Relaxed point defects in CuScO2 (P63/mmc)

Each is one defect in a periodic cell, named by the atoms that it adds and removes. Nearby atoms may have rearranged, and its site needn't be the most stable one. Unless it was free, the lattice is the bulk crystal's, which may come from another functional.

O in place of one Cu atom (Cu17O37Sc18, charge -2, atomic moments summing to 1 μB), loosely relaxed in r2SCAN:
72
Lattice="9.6486 0 0 4.8243 8.3559 0 0 0 11.3513" pbc="T T T"
Sc 3.253 5.562 0.052
Sc 8.065 8.353 0.087
Sc 8.087 2.772 0.629
O 6.295 1.739 0.993
O 9.783 1.79 1.029
O 3.261 1.879 1.006
O 4.879 4.623 0.996
O 11.265 4.648 1.005
O 8.082 4.839 0.993
O 6.442 7.396 1.006
O 9.705 7.405 0.983
O 12.875 7.434 1.002
Cu 6.221 1.754 2.836
Cu 3.405 1.869 2.821
O 7.789 2.944 2.811
Cu 4.848 4.659 2.826
Cu 11.311 4.766 2.822
Cu 8.032 4.905 2.834
Cu 6.506 7.291 2.824
Cu 12.809 7.322 2.819
Cu 9.702 7.408 2.812
O 9.764 1.8 4.646
O 3.259 1.884 4.64
O 11.258 4.651 4.644
O 6.436 7.393 4.645
O 9.698 7.41 4.647
O 12.866 7.436 4.642
O 6.299 1.759 4.679
O 4.872 4.627 4.661
O 8.068 4.824 4.677
Sc 8.08 2.774 5.128
Sc 3.237 0 5.563
Sc 3.243 5.567 5.605
Sc 9.661 0.056 5.659
Sc 11.227 2.763 5.658
Sc 6.459 0.002 5.75
Sc 4.848 2.787 5.768
Sc 6.455 5.567 5.768
Sc 9.672 5.564 5.751
O 8.052 0.984 6.646
O 9.618 3.693 6.645
O 1.672 0.903 6.678
O 4.796 0.896 6.697
O 3.217 3.738 6.689
O 6.512 3.68 6.665
O 4.814 6.503 6.688
O 11.311 6.482 6.695
O 8.066 6.557 6.699
Cu 1.699 0.887 8.495
Cu 4.762 0.877 8.496
Cu 8.055 1.069 8.495
Cu 6.612 3.618 8.515
Cu 9.543 3.636 8.494
Cu 3.204 3.743 8.503
Cu 4.793 6.493 8.5
Cu 11.335 6.464 8.499
Cu 8.071 6.581 8.499
O 1.676 0.901 10.314
O 4.802 0.894 10.298
O 8.06 0.967 10.344
O 3.226 3.729 10.319
O 9.635 3.693 10.343
O 4.823 6.498 10.314
O 11.32 6.475 10.305
O 8.07 6.553 10.3
O 6.521 3.675 10.366
Sc 6.471 0.003 11.246
Sc 4.858 2.779 11.245
Sc 6.465 5.564 11.245
Sc 9.677 5.551 11.245
Sc 9.664 0.062 11.343
Sc 11.222 2.76 11.346

O in place of one Sc atom (Cu18O37Sc17, charge -1, atomic moments summing to 2 μB), loosely relaxed in r2SCAN:
72
Lattice="9.6486 0 0 4.8243 8.3559 0 0 0 11.3513" pbc="T T T"
Sc 4.85 2.802 0.019
Sc 8.096 2.752 0.017
Sc 6.43 5.639 0.016
Sc 9.671 5.585 0.007
O 13.295 7.674 0.47
O 3.247 1.875 1.048
O 11.271 4.619 0.98
O 8.063 4.658 0.992
O 9.636 7.451 0.981
O 6.45 1.842 1.066
O 9.674 2.105 1.095
O 4.819 4.668 1.066
O 6.659 7.331 1.094
O 12.246 7.073 1.337
Cu 3.271 1.893 2.849
Cu 11.288 4.613 2.79
Cu 8.062 4.657 2.791
Cu 9.639 7.465 2.791
Cu 6.417 1.864 2.865
Cu 9.721 2.042 2.856
Cu 4.821 4.629 2.865
Cu 6.647 7.403 2.855
Cu 12.606 7.271 3.047
O 11.309 4.649 4.628
O 8.061 4.652 4.615
O 9.681 7.467 4.628
O 3.263 1.882 4.673
O 6.442 1.876 4.682
O 9.694 1.866 4.665
O 4.846 4.639 4.681
O 6.465 7.46 4.663
O 12.916 7.454 4.778
Sc 8.08 2.81 5.634
Sc 6.475 5.59 5.632
Sc 9.679 5.586 5.602
Sc 0.053 0.03 5.696
Sc 3.25 0.017 5.668
Sc 6.452 0.02 5.698
Sc 1.641 2.804 5.667
Sc 4.854 2.801 5.702
Sc 3.244 5.576 5.701
O 8.075 0.978 6.642
O 9.676 3.753 6.649
O 4.888 6.503 6.642
O 8.09 6.502 6.648
O 4.853 0.941 6.71
O 1.656 0.955 6.661
O 3.243 3.729 6.711
O 6.483 3.743 6.698
O 11.254 6.497 6.659
Cu 7.815 1.215 8.408
Cu 4.958 6.15 8.407
Cu 1.777 1.021 8.47
Cu 4.866 0.969 8.539
Cu 3.268 3.726 8.54
Cu 6.462 3.733 8.545
Cu 9.65 3.778 8.475
Cu 8.099 6.467 8.475
Cu 11.198 6.464 8.474
O 7.767 1.187 10.142
O 4.909 6.133 10.141
O 1.804 1.041 10.234
O 4.853 0.962 10.34
O 3.258 3.723 10.34
O 9.659 3.742 10.278
O 8.071 6.496 10.277
O 11.245 6.494 10.271
O 6.451 3.727 10.358
Sc 3.157 0.016 11.322
Sc 6.512 0.024 11.276
Sc 1.589 2.726 11.322
Sc 3.275 5.63 11.275

O in place of one Sc atom (Cu18O37Sc17, charge -3), loosely relaxed in r2SCAN:
72
Lattice="9.6486 0 0 4.8243 8.3559 0 0 0 11.3513" pbc="T T T"
Sc 9.668 5.583 0.022
O 13.269 7.664 0.495
O 3.242 1.871 1.046
O 11.263 4.61 0.976
O 8.06 4.655 0.988
O 9.625 7.451 0.978
O 6.443 1.839 1.064
O 9.664 2.105 1.089
O 4.815 4.661 1.062
O 6.653 7.321 1.089
O 12.211 7.044 1.354
Cu 3.277 1.893 2.848
Cu 11.289 4.615 2.792
Cu 8.059 4.661 2.791
Cu 9.642 7.468 2.793
Cu 6.42 1.867 2.867
Cu 9.7 2.019 2.858
Cu 4.826 4.629 2.866
Cu 6.599 7.39 2.858
Cu 12.596 7.243 3.059
O 8.064 4.656 4.621
O 11.325 4.659 4.634
O 9.699 7.476 4.634
O 3.276 1.891 4.672
O 6.451 1.88 4.689
O 9.699 1.873 4.67
O 4.853 4.645 4.689
O 6.474 7.461 4.67
O 12.919 7.454 4.784
Sc 8.085 2.815 5.649
Sc 6.48 5.594 5.649
Sc 9.689 5.592 5.584
Sc 0.064 0.036 5.687
Sc 3.261 0.023 5.653
Sc 6.466 0.031 5.716
Sc 1.649 2.812 5.653
Sc 4.868 2.81 5.715
Sc 3.26 5.581 5.721
O 8.098 0.975 6.628
O 9.69 3.764 6.642
O 4.894 6.525 6.629
O 8.106 6.51 6.64
O 4.853 0.945 6.701
O 1.669 0.963 6.651
O 3.244 3.727 6.702
O 6.492 3.748 6.693
O 11.257 6.5 6.656
Cu 7.882 1.132 8.404
Cu 4.918 6.266 8.406
Cu 1.779 1.024 8.467
Cu 4.839 0.98 8.534
Cu 3.26 3.696 8.536
Cu 6.461 3.73 8.545
Cu 9.649 3.782 8.474
Cu 8.102 6.467 8.472
Cu 11.202 6.468 8.473
O 7.752 1.184 10.148
O 4.902 6.12 10.149
O 1.802 1.041 10.235
O 4.841 0.953 10.341
O 3.244 3.715 10.343
O 9.659 3.744 10.28
O 8.072 6.495 10.277
O 11.242 6.492 10.272
O 6.44 3.719 10.366
Sc 3.15 0.008 11.33
Sc 6.521 0.024 11.274
Sc 1.581 2.724 11.332
Sc 8.09 2.743 11.346
Sc 4.846 2.798 11.345
Sc 3.282 5.635 11.271
Sc 6.421 5.637 11.347

O in place of one Sc atom (Cu18O37Sc17, charge -2, atomic moments summing to 1 μB), loosely relaxed in r2SCAN:
72
Lattice="9.6486 0 0 4.8243 8.3559 0 0 0 11.3513" pbc="T T T"
Sc 8.092 2.748 0.007
Sc 4.846 2.798 0.007
Sc 6.426 5.635 0.009
Sc 9.668 5.581 0.017
O 13.278 7.667 0.476
O 3.242 1.872 1.047
O 11.265 4.612 0.979
O 8.06 4.653 0.991
O 9.628 7.449 0.979
O 6.446 1.839 1.063
O 9.668 2.102 1.093
O 4.815 4.662 1.063
O 6.654 7.324 1.092
O 12.226 7.056 1.345
Cu 3.275 1.893 2.849
Cu 11.288 4.607 2.792
Cu 8.063 4.657 2.793
Cu 9.634 7.472 2.792
Cu 6.422 1.863 2.864
Cu 9.71 2.035 2.857
Cu 4.824 4.629 2.865
Cu 6.614 7.388 2.857
Cu 12.595 7.26 3.053
O 8.065 4.655 4.621
O 11.319 4.655 4.632
O 9.691 7.474 4.631
O 3.272 1.887 4.673
O 6.45 1.881 4.684
O 9.698 1.872 4.667
O 4.853 4.645 4.685
O 6.471 7.461 4.667
O 12.92 7.456 4.779
Sc 8.084 2.814 5.642
Sc 6.479 5.594 5.641
Sc 9.686 5.592 5.593
Sc 0.062 0.035 5.689
Sc 3.258 0.022 5.661
Sc 6.461 0.028 5.703
Sc 1.649 2.809 5.659
Sc 4.863 2.807 5.706
Sc 3.255 5.58 5.708
O 8.09 0.976 6.636
O 9.686 3.759 6.644
O 4.891 6.518 6.637
O 8.1 6.507 6.645
O 4.857 0.945 6.706
O 1.664 0.96 6.657
O 3.247 3.73 6.706
O 6.489 3.747 6.697
O 11.259 6.501 6.657
Cu 7.86 1.167 8.409
Cu 4.938 6.226 8.41
Cu 1.779 1.023 8.469
Cu 4.849 0.977 8.536
Cu 3.262 3.704 8.537
Cu 6.459 3.73 8.546
Cu 9.649 3.778 8.473
Cu 8.096 6.468 8.474
Cu 11.199 6.465 8.472
O 7.76 1.185 10.146
O 4.906 6.126 10.147
O 1.805 1.042 10.235
O 4.845 0.956 10.339
O 3.249 3.717 10.339
O 9.658 3.742 10.276
O 8.069 6.494 10.278
O 11.239 6.49 10.27
O 6.443 3.72 10.362
Sc 3.151 0.011 11.327
Sc 6.515 0.021 11.275
Sc 1.584 2.723 11.327
Sc 3.275 5.631 11.275

Cu in place of one O atom (Cu19O35Sc18, charge +1), relaxed in r2SCAN:
72
Lattice="9.6486 0 0 4.8243 8.3559 0 0 0 11.3513" pbc="T T T"
Sc 4.798 2.777 0.015
Sc 6.413 5.571 0.018
Sc 9.622 5.562 0.008
Sc 12.836 5.552 0.001
Sc 1.644 2.806 0.12
O 6.44 1.831 1
O 4.804 4.636 1.022
O 7.999 4.613 0.968
O 6.399 7.414 0.983
O 9.637 7.424 0.986
O 12.83 7.425 0.981
O 3.252 1.825 1.059
O 11.243 4.679 1.059
Cu 8.418 1.303 1.938
Cu 6.256 1.935 2.833
Cu 10.29 2.077 2.836
Cu 8.056 4.542 2.797
Cu 4.806 4.601 2.84
Cu 9.646 7.441 2.807
Cu 12.874 7.362 2.808
Cu 6.379 7.563 2.807
Cu 3.194 1.888 2.882
Cu 11.235 4.548 2.881
O 6.406 1.875 4.641
O 8.061 4.635 4.62
O 9.645 7.432 4.629
O 12.871 7.422 4.624
O 6.438 7.46 4.629
O 3.206 1.883 4.698
O 9.721 1.892 4.697
O 4.81 4.63 4.652
O 11.265 4.614 4.695
Sc 6.436 0.007 5.648
Sc 8.068 2.787 5.635
Sc 6.44 5.578 5.617
Sc 3.22 0.005 5.68
Sc 9.661 0.026 5.652
Sc 4.83 2.795 5.715
Sc 3.225 5.58 5.683
Sc 9.651 5.575 5.668
Sc 1.612 2.788 5.791
O 1.621 0.903 6.75
O 4.839 0.923 6.689
O 8.04 0.937 6.664
O 3.246 3.745 6.745
O 6.458 3.734 6.661
O 9.631 3.738 6.74
O 4.847 6.509 6.661
O 8.036 6.496 6.662
O 11.26 6.518 6.667
Cu 4.809 0.923 8.502
Cu 8.076 0.961 8.481
Cu 6.402 3.716 8.472
Cu 4.827 6.466 8.476
Cu 8.023 6.477 8.482
Cu 11.237 6.487 8.48
Cu 1.563 0.956 8.571
Cu 3.197 3.725 8.56
Cu 9.685 3.651 8.561
O 4.789 0.935 10.324
O 8.051 0.934 10.316
O 6.351 3.723 10.294
O 4.79 6.455 10.304
O 8.022 6.486 10.314
O 11.232 6.463 10.307
O 1.549 0.994 10.415
O 9.687 3.639 10.404
O 3.171 3.682 10.389
Sc 7.953 2.849 11.164
Sc 4.82 8.266 11.24
Sc 8.019 8.337 11.345
Sc 11.216 8.327 11.267

Cu in place of one O atom (Cu19O35Sc18, charge +3), loosely relaxed in r2SCAN:
72
Lattice="9.6486 0 0 4.8243 8.3559 0 0 0 11.3513" pbc="T T T"
Sc 6.45 5.55 0.026
Sc 12.859 5.562 0.06
O 3.245 1.868 0.971
O 6.443 1.86 0.979
O 4.833 4.608 0.997
O 8.044 4.575 0.986
O 11.263 4.575 0.995
O 6.411 7.413 0.985
O 9.656 7.406 0.98
O 12.908 7.448 0.994
Cu 6.267 1.883 2.796
Cu 3.46 1.983 2.78
Cu 4.784 4.548 2.799
Cu 8.041 4.479 2.798
Cu 11.208 4.475 2.81
Cu 6.37 7.438 2.798
Cu 9.642 7.463 2.795
Cu 12.906 7.63 2.803
Cu 8.615 1.859 2.938
Cu 1.286 1.455 3.306
O 3.114 1.872 4.591
O 6.381 1.877 4.617
O 9.592 1.873 4.627
O 4.766 4.642 4.601
O 7.997 4.611 4.616
O 11.184 4.605 4.629
O 9.594 7.45 4.614
O 6.361 7.477 4.616
O 12.83 7.496 4.621
Sc 4.764 2.8 5.643
Sc 6.38 5.584 5.602
Sc 9.596 5.592 5.637
Sc 12.802 5.597 5.583
Sc 3.174 0 5.687
Sc 6.373 0.013 5.671
Sc 7.968 2.81 5.744
Sc 11.208 2.84 5.807
Sc 14.409 8.352 5.765
O 6.358 3.745 6.647
O 4.773 6.481 6.649
O 7.978 6.5 6.647
O 11.216 6.508 6.644
O 1.566 0.944 6.726
O 7.98 0.95 6.731
O 4.766 0.96 6.66
O 9.581 3.743 6.724
O 3.189 3.762 6.657
Cu 4.82 0.938 8.48
Cu 9.608 3.641 8.549
Cu 3.238 3.814 8.466
Cu 6.363 3.763 8.459
Cu 4.811 6.397 8.467
Cu 8.01 6.463 8.472
Cu 11.251 6.481 8.472
Cu 1.529 0.951 8.559
Cu 8.066 0.967 8.558
O 4.837 0.91 10.307
O 6.396 3.739 10.272
O 3.262 3.752 10.285
O 4.827 6.407 10.294
O 8.041 6.466 10.313
O 11.278 6.464 10.315
O 8.106 0.947 10.393
O 1.558 0.951 10.399
O 9.66 3.613 10.386
Sc 1.752 2.847 11.191
Sc 7.914 2.846 11.169
Sc 4.832 8.181 11.17
Sc 4.834 2.772 11.305
Sc 9.659 5.547 11.326
Sc 8.057 8.327 11.316
Sc 11.258 8.323 11.31

Cu in place of one O atom (Cu19O35Sc18, charge -1), loosely relaxed in r2SCAN:
72
Lattice="9.6486 0 0 4.8243 8.3559 0 0 0 11.3513" pbc="T T T"
Sc 6.433 0.013 0
Sc 3.212 5.556 0.048
Sc 8.067 8.344 0.02
Sc 7.981 2.821 0.327
O 6.285 1.794 1.01
O 3.289 1.869 0.98
O 4.847 4.623 0.981
O 11.243 4.649 0.992
O 8.026 4.828 0.969
O 6.43 7.383 1.004
O 9.662 7.396 0.984
O 12.893 7.427 0.97
Cu 1.032 0.884 1.985
Cu 3.179 1.916 2.806
Cu 6.857 2.22 2.84
Cu 9.216 2.352 2.767
Cu 7.973 4.433 2.841
Cu 11.06 4.514 2.809
Cu 4.96 4.65 2.803
Cu 9.611 7.373 2.804
Cu 13.002 7.618 2.793
Cu 6.486 7.113 2.855
O 3.167 1.903 4.631
O 11.18 4.64 4.634
O 4.826 4.659 4.626
O 9.634 7.428 4.629
O 12.855 7.498 4.615
O 6.306 1.826 4.66
O 9.69 1.854 4.684
O 8.008 4.799 4.71
O 6.39 7.413 4.66
Sc 8.006 2.817 5.441
Sc 3.191 0.025 5.585
Sc 12.826 5.6 5.558
Sc 6.408 0.043 5.674
Sc 9.616 0.058 5.69
Sc 4.802 2.798 5.674
Sc 11.198 2.804 5.718
Sc 6.413 5.588 5.74
Sc 9.612 5.589 5.73
O 1.619 0.93 6.712
O 4.765 0.933 6.67
O 8.006 0.983 6.711
O 6.418 3.709 6.681
O 9.59 3.726 6.735
O 3.193 3.778 6.656
O 4.752 6.517 6.657
O 11.269 6.519 6.662
O 8.016 6.582 6.693
Cu 1.626 0.94 8.531
Cu 4.756 0.873 8.476
Cu 6.519 3.645 8.502
Cu 3.181 3.762 8.47
Cu 4.73 6.462 8.46
Cu 11.309 6.49 8.477
Cu 8.032 6.628 8.486
Cu 8.053 1.061 8.556
Cu 9.553 3.576 8.571
O 4.811 0.888 10.291
O 3.195 3.721 10.299
O 6.492 3.683 10.336
O 4.794 6.432 10.271
O 8.042 6.545 10.286
O 11.288 6.494 10.302
O 1.608 0.938 10.356
O 8.075 1.024 10.414
O 9.61 3.587 10.436
Sc 4.797 8.273 11.14
Sc 1.656 2.801 11.349
Sc 4.855 2.771 11.261
Sc 6.446 5.551 11.272
Sc 9.64 5.557 11.266

Cu in place of one O atom (Cu19O35Sc18, charge -3), relaxed in r2SCAN:
72
Lattice="9.6486 0 0 4.8243 8.3559 0 0 0 11.3513" pbc="T T T"
Sc 6.403 5.54 0.04
Sc 9.633 5.53 0.044
Sc 4.787 8.285 0.012
Sc 11.238 8.33 0.045
Sc 11.268 2.807 0.357
O 3.341 1.748 0.987
O 6.389 1.878 1.022
O 4.751 4.63 1.003
O 7.987 4.579 0.96
O 11.276 4.804 1.048
O 12.824 7.315 0.99
O 6.432 7.412 1.008
O 9.591 7.43 1.008
Cu 8.282 1.59 1.86
Cu 10.237 1.909 2.846
Cu 11.294 4.032 2.839
Cu 8.084 4.319 2.794
Cu 4.713 4.493 2.814
Cu 9.584 7.541 2.821
Cu 12.993 7.551 2.8
Cu 6.391 7.658 2.825
Cu 3.029 1.982 2.857
Cu 6.148 2.016 2.888
O 4.791 4.631 4.624
O 8.071 4.573 4.626
O 11.316 4.795 4.617
O 12.918 7.43 4.622
O 6.463 7.488 4.647
O 9.629 7.464 4.632
O 3.344 1.792 4.727
O 6.431 1.913 4.701
O 9.585 1.832 4.762
Sc 11.272 2.825 5.434
Sc 6.469 0.021 5.585
Sc 6.453 5.557 5.564
Sc 9.685 5.562 5.607
Sc 9.664 0.034 5.718
Sc 12.867 5.585 5.703
Sc 3.234 0.022 5.765
Sc 4.834 2.805 5.754
Sc 8.09 2.789 5.941
O 9.811 3.796 6.646
O 8.014 0.794 6.7
O 4.894 0.91 6.724
O 1.633 0.968 6.748
O 3.191 3.731 6.715
O 6.363 3.832 6.667
O 4.877 6.486 6.671
O 8.049 6.459 6.659
O 11.259 6.543 6.665
Cu 4.937 0.895 8.519
Cu 8.081 1.382 8.513
Cu 6.971 3.537 8.464
Cu 9.405 3.485 8.52
Cu 3.053 3.669 8.541
Cu 8.057 6.364 8.477
Cu 4.839 6.487 8.481
Cu 11.218 6.517 8.476
Cu 1.468 1.102 8.578
O 4.852 0.895 10.315
O 6.235 3.823 10.271
O 4.813 6.499 10.304
O 8.015 6.457 10.302
O 11.192 6.515 10.294
O 8.034 0.829 10.387
O 1.494 1.01 10.441
O 3.124 3.645 10.375
O 9.787 3.665 10.479
Sc 7.968 2.845 10.866
Sc 4.794 2.78 11.31
Sc 12.806 5.538 11.252
Sc 8.01 8.353 11.273

Cu in place of one O atom (Cu19O35Sc18, charge +2, atomic moments summing to 0.7 μB), loosely relaxed in r2SCAN:
72
Lattice="9.6486 0 0 4.8243 8.3559 0 0 0 11.3513" pbc="T T T"
Sc 12.843 5.566 0.028
O 3.272 1.864 0.979
O 6.381 1.857 0.975
O 4.818 4.618 0.983
O 8.014 4.631 0.987
O 11.25 4.624 1.024
O 6.414 7.402 0.988
O 9.637 7.417 0.984
O 12.852 7.422 0.998
Cu 8.792 1.946 2.62
Cu 6.342 1.872 2.795
Cu 3.519 1.968 2.789
Cu 8.06 4.488 2.798
Cu 11.181 4.47 2.839
Cu 4.81 4.564 2.799
Cu 6.37 7.446 2.802
Cu 9.636 7.464 2.802
Cu 12.864 7.629 2.806
Cu 1.308 1.525 3.236
O 3.139 1.861 4.597
O 6.39 1.858 4.619
O 9.598 1.86 4.618
O 4.783 4.634 4.609
O 8.009 4.615 4.618
O 9.602 7.433 4.623
O 6.378 7.455 4.622
O 12.829 7.474 4.626
O 11.193 4.599 4.656
Sc 6.39 5.571 5.625
Sc 12.817 5.582 5.599
Sc 6.385 0 5.671
Sc 4.78 2.791 5.653
Sc 7.995 2.786 5.681
Sc 9.604 5.577 5.653
Sc 8.004 8.346 5.679
Sc 14.418 8.354 5.719
Sc 11.205 2.816 5.795
O 6.383 3.722 6.646
O 1.572 0.927 6.721
O 4.776 0.944 6.659
O 7.992 0.939 6.717
O 3.196 3.739 6.667
O 9.587 3.725 6.727
O 4.779 6.484 6.654
O 7.989 6.493 6.656
O 11.226 6.496 6.655
Cu 4.814 0.914 8.475
Cu 8.068 0.966 8.549
Cu 3.184 3.737 8.48
Cu 6.413 3.708 8.46
Cu 4.779 6.491 8.474
Cu 8.01 6.468 8.478
Cu 11.244 6.484 8.478
Cu 1.502 0.968 8.557
Cu 9.622 3.638 8.556
O 4.815 0.905 10.294
O 3.188 3.723 10.306
O 6.418 3.723 10.278
O 4.798 6.476 10.305
O 8.032 6.482 10.308
O 11.251 6.475 10.313
O 1.534 0.967 10.407
O 8.083 0.953 10.387
O 9.65 3.623 10.4
Sc 1.69 2.829 11.318
Sc 4.82 2.781 11.266
Sc 7.937 2.828 11.267
Sc 6.425 5.562 11.338
Sc 9.641 5.557 11.331
Sc 4.805 8.242 11.277
Sc 8.036 8.339 11.32
Sc 11.24 8.336 11.313

Cu in place of one O atom (Cu19O35Sc18, charge -2, atomic moments summing to 0.7 μB), loosely relaxed in r2SCAN:
72
Lattice="9.6486 0 0 4.8243 8.3559 0 0 0 11.3513" pbc="T T T"
Sc 6.428 0.004 0.011
Sc 3.203 5.538 0.011
Sc 3.233 0.005 0.072
Sc 1.653 2.773 0.206
Sc 8.023 2.787 0.31
O 12.913 7.421 0.896
O 3.328 1.826 1.043
O 6.336 1.778 1.034
O 4.842 4.623 0.987
O 11.249 4.736 1.002
O 8.043 4.8 0.969
O 6.389 7.374 0.98
O 9.663 7.379 0.994
Cu 0.647 0.696 1.874
Cu 13.023 7.625 2.729
Cu 2.394 2.073 2.84
Cu 7.125 2.15 2.831
Cu 9.488 2.504 2.83
Cu 8.033 4.462 2.847
Cu 11.085 4.46 2.839
Cu 4.954 4.71 2.799
Cu 6.506 7.125 2.839
Cu 9.597 7.295 2.811
O 3.192 1.9 4.64
O 6.329 1.857 4.619
O 4.836 4.667 4.618
O 9.627 7.419 4.627
O 12.883 7.49 4.568
O 11.2 4.7 4.681
O 8.029 4.804 4.721
O 6.411 7.419 4.652
O 9.674 1.856 4.767
Sc 8.01 2.822 5.463
Sc 3.198 0.048 5.581
Sc 6.419 0.051 5.587
Sc 4.801 2.801 5.648
Sc 12.849 5.607 5.575
Sc 9.634 0.057 5.692
Sc 11.238 2.809 5.678
Sc 6.422 5.594 5.725
Sc 9.626 5.602 5.775
O 4.803 0.934 6.649
O 11.292 6.564 6.649
O 1.636 0.934 6.725
O 7.987 0.966 6.658
O 6.42 3.719 6.698
O 3.212 3.784 6.695
O 4.768 6.524 6.658
O 8.014 6.59 6.708
O 9.616 3.741 6.754
Cu 4.751 6.413 8.45
Cu 4.793 0.877 8.465
Cu 1.674 0.973 8.546
Cu 7.997 1.063 8.48
Cu 6.505 3.64 8.528
Cu 3.182 3.723 8.524
Cu 8.029 6.626 8.503
Cu 11.3 6.565 8.459
Cu 9.607 3.579 8.591
O 4.812 6.352 10.245
O 4.811 0.876 10.29
O 8.016 1.025 10.324
O 8.036 6.546 10.299
O 11.279 6.507 10.273
O 1.632 0.97 10.371
O 3.181 3.675 10.355
O 6.494 3.657 10.365
O 9.648 3.568 10.457
Sc 14.424 8.283 10.922
Sc 9.651 5.547 11.245
Sc 4.836 2.732 11.332
Sc 6.453 5.536 11.296

Cu in place of one O atom (Cu19O35Sc18, charge -4, atomic moments summing to 0.7 μB), loosely relaxed in r2SCAN:
72
Lattice="9.6486 0 0 4.8243 8.3559 0 0 0 11.3513" pbc="T T T"
Sc 9.631 5.545 0.053
Sc 11.255 8.334 0.081
Sc 14.413 8.29 0.189
Sc 11.237 2.806 0.333
O 7.973 4.617 0.928
O 3.319 1.763 0.977
O 6.354 1.902 1.021
O 4.76 4.635 0.993
O 6.503 7.363 0.987
O 9.576 7.442 1.009
O 11.252 4.781 1.069
O 12.766 7.303 1.055
Cu 8.283 1.886 1.831
Cu 11.097 3.89 2.833
Cu 8.183 4.295 2.771
Cu 4.758 4.482 2.8
Cu 9.53 7.558 2.82
Cu 6.321 7.733 2.829
Cu 13.462 8.062 2.819
Cu 10.208 1.699 2.893
Cu 2.991 1.924 2.856
Cu 6.145 1.977 2.888
O 4.8 4.617 4.611
O 8.072 4.558 4.622
O 11.313 4.745 4.591
O 12.874 7.386 4.585
O 9.623 7.457 4.629
O 3.331 1.781 4.732
O 6.43 1.898 4.702
O 6.528 7.427 4.672
O 9.582 1.882 4.83
Sc 11.272 2.816 5.476
Sc 0.002 0.003 5.587
Sc 6.458 5.541 5.574
Sc 9.687 5.545 5.574
Sc 11.304 8.352 5.573
Sc 4.832 2.792 5.744
Sc 12.866 5.586 5.661
Sc 3.23 0.002 5.792
Sc 8.091 2.774 5.965
O 8.029 0.76 6.682
O 4.901 0.901 6.725
O 3.198 3.727 6.718
O 6.352 3.812 6.672
O 9.812 3.811 6.663
O 8.07 6.428 6.66
O 4.864 6.488 6.662
O 11.255 6.519 6.654
O 1.621 0.934 6.755
Cu 6.976 3.454 8.444
Cu 4.956 0.883 8.52
Cu 8.115 1.302 8.515
Cu 9.414 3.465 8.513
Cu 3.046 3.694 8.548
Cu 8.083 6.349 8.47
Cu 4.799 6.55 8.486
Cu 11.215 6.514 8.473
Cu 1.431 1.061 8.592
O 6.222 3.814 10.231
O 4.857 0.901 10.314
O 4.781 6.54 10.323
O 8.03 6.462 10.279
O 11.189 6.528 10.297
O 8.049 0.831 10.421
O 3.102 3.667 10.381
O 9.785 3.695 10.442
O 1.456 0.999 10.464
Sc 7.974 2.855 10.819
Sc 3.173 0.001 11.255
Sc 4.779 2.79 11.295
Sc 6.393 5.555 11.339
Sc 12.792 5.574 11.309

Cu in place of one Sc atom (Cu19O36Sc17, charge -2), loosely relaxed in r2SCAN:
72
Lattice="9.6486 0 0 4.8243 8.3559 0 0 0 11.3513" pbc="T T T"
Sc 4.826 2.786 0.017
Cu 4.84 8.339 0.058
O 4.825 4.643 1.05
O 8.053 4.647 0.993
O 11.245 4.649 0.993
O 9.651 7.414 0.992
O 3.216 1.856 1.05
O 6.433 1.855 1.051
O 9.65 1.993 1.071
O 6.555 7.358 1.069
O 12.761 7.365 1.065
Cu 8.05 4.65 2.807
Cu 11.248 4.649 2.807
Cu 9.648 7.418 2.807
Cu 3.233 1.867 2.864
Cu 6.417 1.867 2.865
Cu 9.649 1.951 2.863
Cu 4.826 4.625 2.863
Cu 6.516 7.381 2.861
Cu 12.783 7.381 2.86
O 8.022 4.633 4.641
O 11.272 4.633 4.641
O 9.646 7.448 4.641
O 3.234 1.868 4.687
O 6.411 1.869 4.687
O 9.647 1.857 4.677
O 4.823 4.621 4.686
O 6.431 7.428 4.676
O 12.862 7.427 4.676
Sc 9.648 5.573 5.608
Sc 3.213 0.001 5.674
Sc 6.435 0.001 5.672
Sc 9.648 0.002 5.67
Sc 4.824 2.787 5.735
Sc 8.042 2.784 5.673
Sc 11.255 2.784 5.672
Sc 6.431 5.575 5.673
Sc 12.866 5.575 5.674
O 1.609 0.932 6.667
O 4.826 0.912 6.708
O 8.041 0.931 6.666
O 3.2 3.726 6.708
O 6.45 3.726 6.708
O 9.649 3.739 6.66
O 4.825 6.503 6.664
O 8.062 6.49 6.661
O 11.237 6.49 6.66
Cu 4.825 0.941 8.543
Cu 1.689 0.975 8.483
Cu 7.962 0.974 8.483
Cu 3.226 3.707 8.542
Cu 6.424 3.707 8.543
Cu 9.647 3.733 8.484
Cu 4.824 6.406 8.479
Cu 8.057 6.49 8.484
Cu 11.24 6.49 8.484
O 1.717 0.99 10.278
O 7.932 0.991 10.276
O 9.65 3.715 10.297
O 4.826 6.355 10.269
O 8.043 6.499 10.297
O 11.258 6.499 10.297
O 4.827 0.944 10.357
O 3.23 3.706 10.356
O 6.423 3.705 10.357
Sc 3.172 0.002 11.346
Sc 6.483 0.001 11.346
Sc 1.586 2.743 11.347
Sc 8.067 2.739 11.346
Sc 3.241 5.611 11.346
Sc 6.409 5.612 11.345
Sc 9.649 5.57 11.334
